Relaxed point defects in KCs3Au4 (P4/mmm)

Each is one defect in a periodic cell, named by the atoms that it adds and removes. Nearby atoms may have rearranged, and its site needn't be the most stable one. Unless it was free, the lattice is the bulk crystal's, which may come from another functional.

Ca in place of one K atom (Au32CaCs24K7, charge +1), relaxed in r2SCAN+rVV10:
64
Lattice="8.2708 8.2708 0 -8.2708 8.2708 0 0 0 16.2221" pbc="T T T"
Ca -0.002 0.003 -0.001
Au 1.82 1.833 1.519
Au 6.423 6.439 1.505
Au 6.419 10.104 1.508
Au 1.821 14.71 1.516
Au -2.089 6.19 1.569
Au 2.067 6.186 1.568
Au -2.09 10.352 1.57
Au 2.065 10.354 1.57
Cs -4.132 4.13 3.855
Cs -0.004 4.114 3.858
Cs 4.139 4.139 3.854
Cs -4.152 8.271 3.862
Cs -0.002 8.271 3.865
Cs 4.147 8.267 3.86
Cs -0.002 12.426 3.857
Cs -8.254 8.27 4.054
Au 2.102 2.101 6.002
Au -2.082 6.189 5.962
Au 2.075 6.191 5.962
Au 6.173 6.174 5.996
Au -2.084 10.349 5.955
Au 2.073 10.345 5.956
Au 6.17 10.364 5.995
Au 2.1 14.438 6.002
Cs 0 4.149 8.107
Cs 4.136 4.135 8.107
Cs -8.268 8.27 8.109
Cs -4.119 8.269 8.109
Cs 0.001 8.27 8.103
Cs 4.116 8.269 8.107
Cs 0.001 12.387 8.104
Cs 4.136 12.403 8.108
Au -2.097 2.099 10.214
Au -6.172 6.172 10.222
Au -6.171 10.366 10.222
Au -2.097 14.44 10.212
Au -2.07 6.195 10.254
Au 2.08 6.188 10.253
Au -2.073 10.348 10.252
Au 2.081 10.352 10.257
Cs 8.255 8.267 12.167
Cs 0 8.27 12.347
Cs -4.134 4.134 12.359
Cs 0.002 4.115 12.358
Cs -4.148 8.269 12.351
Cs 4.152 8.271 12.354
Cs -4.136 12.404 12.357
Cs 0 12.427 12.358
Au -2.071 6.188 14.642
Au 2.089 6.195 14.642
Au -2.07 10.354 14.641
Au 2.084 10.354 14.643
Au -1.822 1.829 14.698
Au -6.423 6.441 14.709
Au 6.442 6.444 14.703
Au -6.427 10.102 14.707
K 4.134 4.139 16.216
K -0.007 4.159 16.217
K -4.109 8.274 16.22
K -0.002 8.272 16.217
K 4.104 8.277 16.217
K -0.007 12.387 16.217
K 4.124 12.415 16.22

Ca in place of one K atom (Au32CaCs24K7, charge -1), loosely relaxed in r2SCAN+rVV10:
64
Lattice="8.2708 8.2708 0 -8.2708 8.2708 0 0 0 16.2221" pbc="T T T"
Ca 0.053 0.126 0.002
K -0.082 4.296 0.012
K -0.061 12.188 0.018
Au -1.862 1.92 1.505
Au 1.826 2.042 1.476
Au 2.145 6.174 1.544
Au -2.121 6.394 1.545
Au -2.151 10.123 1.548
Au 2.178 10.325 1.537
Au 1.639 14.58 1.503
Au -1.653 14.685 1.511
Cs -4.119 4.161 3.802
Cs -0.027 4.174 3.829
Cs -4.263 8.271 3.827
Cs 0.051 8.272 3.848
Cs 4.206 8.26 3.821
Cs -4.089 12.401 3.809
Cs -0.02 12.345 3.86
Cs 0.034 0.033 4.02
Au -2.085 2.099 6.006
Au 2.083 2.179 6.02
Au 2.097 6.169 5.974
Au -2.091 6.266 5.962
Au -2.094 10.268 5.978
Au 2.101 10.366 5.979
Au 2.056 14.388 6.017
Au -2.056 14.467 6.012
Cs -4.114 4.147 8.111
Cs -0.031 4.192 8.12
Cs -8.252 8.287 8.109
Cs -4.176 8.265 8.104
Cs 0.024 8.265 8.112
Cs 4.125 8.273 8.088
Cs -4.098 12.417 8.11
Cs -0.023 12.355 8.122
Au 2.114 2.173 10.216
Au 6.189 6.197 10.221
Au 6.169 10.363 10.224
Au 2.085 14.405 10.235
Au 2.115 6.187 10.255
Au -2.106 6.276 10.272
Au -2.124 10.25 10.259
Au 2.135 10.349 10.255
Cs 0.035 0.044 12.195
Cs -4.132 4.153 12.422
Cs -0.025 4.182 12.386
Cs -4.258 8.278 12.411
Cs 0.053 8.273 12.379
Cs 4.219 8.256 12.427
Cs -0.027 12.34 12.36
Cs -4.105 12.394 12.422
Au -1.814 1.933 14.718
Au 1.844 2.084 14.74
Au 2.146 6.164 14.676
Au -2.095 6.373 14.658
Au -2.118 10.153 14.671
Au 2.181 10.331 14.677
Au 1.608 14.567 14.716
Au -1.586 14.672 14.712
K -4.127 4.224 16.217
K -4.33 8.231 16.196
K 4.247 8.217 16.204
K 0.112 8.267 16.218
K -3.986 12.437 16.218

Ca in place of one K atom (Au32CaCs24K7, atomic moments summing to 0.3 μB), loosely relaxed in r2SCAN+rVV10:
64
Lattice="8.2708 8.2708 0 -8.2708 8.2708 0 0 0 16.2221" pbc="T T T"
Ca 0.041 0.131 0.009
K -4.138 4.23 0.003
K -0.077 4.286 0.016
K -0.05 12.193 0.016
K -3.999 12.429 0
Au -1.865 1.921 1.511
Au 1.826 2.028 1.488
Au 2.14 6.169 1.549
Au -2.145 10.136 1.546
Au 2.181 10.324 1.543
Au 1.632 14.597 1.507
Au -1.65 14.684 1.512
Au -2.119 6.383 1.553
Cs -4.122 4.163 3.816
Cs -0.021 4.174 3.846
Cs -4.259 8.268 3.84
Cs 0.053 8.271 3.849
Cs 4.2 8.256 3.829
Cs -4.102 12.4 3.822
Cs -0.012 12.351 3.865
Cs 0.027 0.037 4.034
Au -2.088 2.108 6.004
Au 2.08 2.191 6.008
Au 2.097 6.168 5.96
Au -2.093 6.258 5.963
Au -2.095 10.281 5.973
Au 2.103 10.357 5.974
Au 2.053 14.386 6.003
Au -2.058 14.457 6.006
Cs -4.116 4.156 8.112
Cs -0.028 4.198 8.126
Cs -8.25 8.289 8.116
Cs -4.175 8.271 8.103
Cs 0.027 8.269 8.116
Cs 4.129 8.266 8.098
Cs -0.019 12.348 8.13
Cs -4.095 12.412 8.111
Au -2.102 2.101 10.22
Au 2.111 2.171 10.213
Au 2.079 14.41 10.227
Au -2.072 14.464 10.22
Au 2.124 6.181 10.262
Au -2.099 6.271 10.269
Au -2.117 10.262 10.261
Au 2.137 10.347 10.257
Cs 0.027 0.047 12.181
Cs -0.02 12.336 12.348
Cs -4.131 4.158 12.406
Cs -0.023 4.181 12.371
Cs -4.247 8.276 12.395
Cs 0.049 8.269 12.366
Cs 4.213 8.254 12.409
Cs -4.107 12.398 12.4
Au -1.82 1.933 14.719
Au 1.838 2.059 14.737
Au 2.144 6.158 14.677
Au -2.093 6.358 14.662
Au -2.118 10.162 14.67
Au 2.186 10.331 14.679
Au 1.604 14.591 14.717
Au -1.583 14.677 14.709
K -4.319 8.229 16.203
K 4.243 8.212 16.208
K 0.109 8.265 16.219
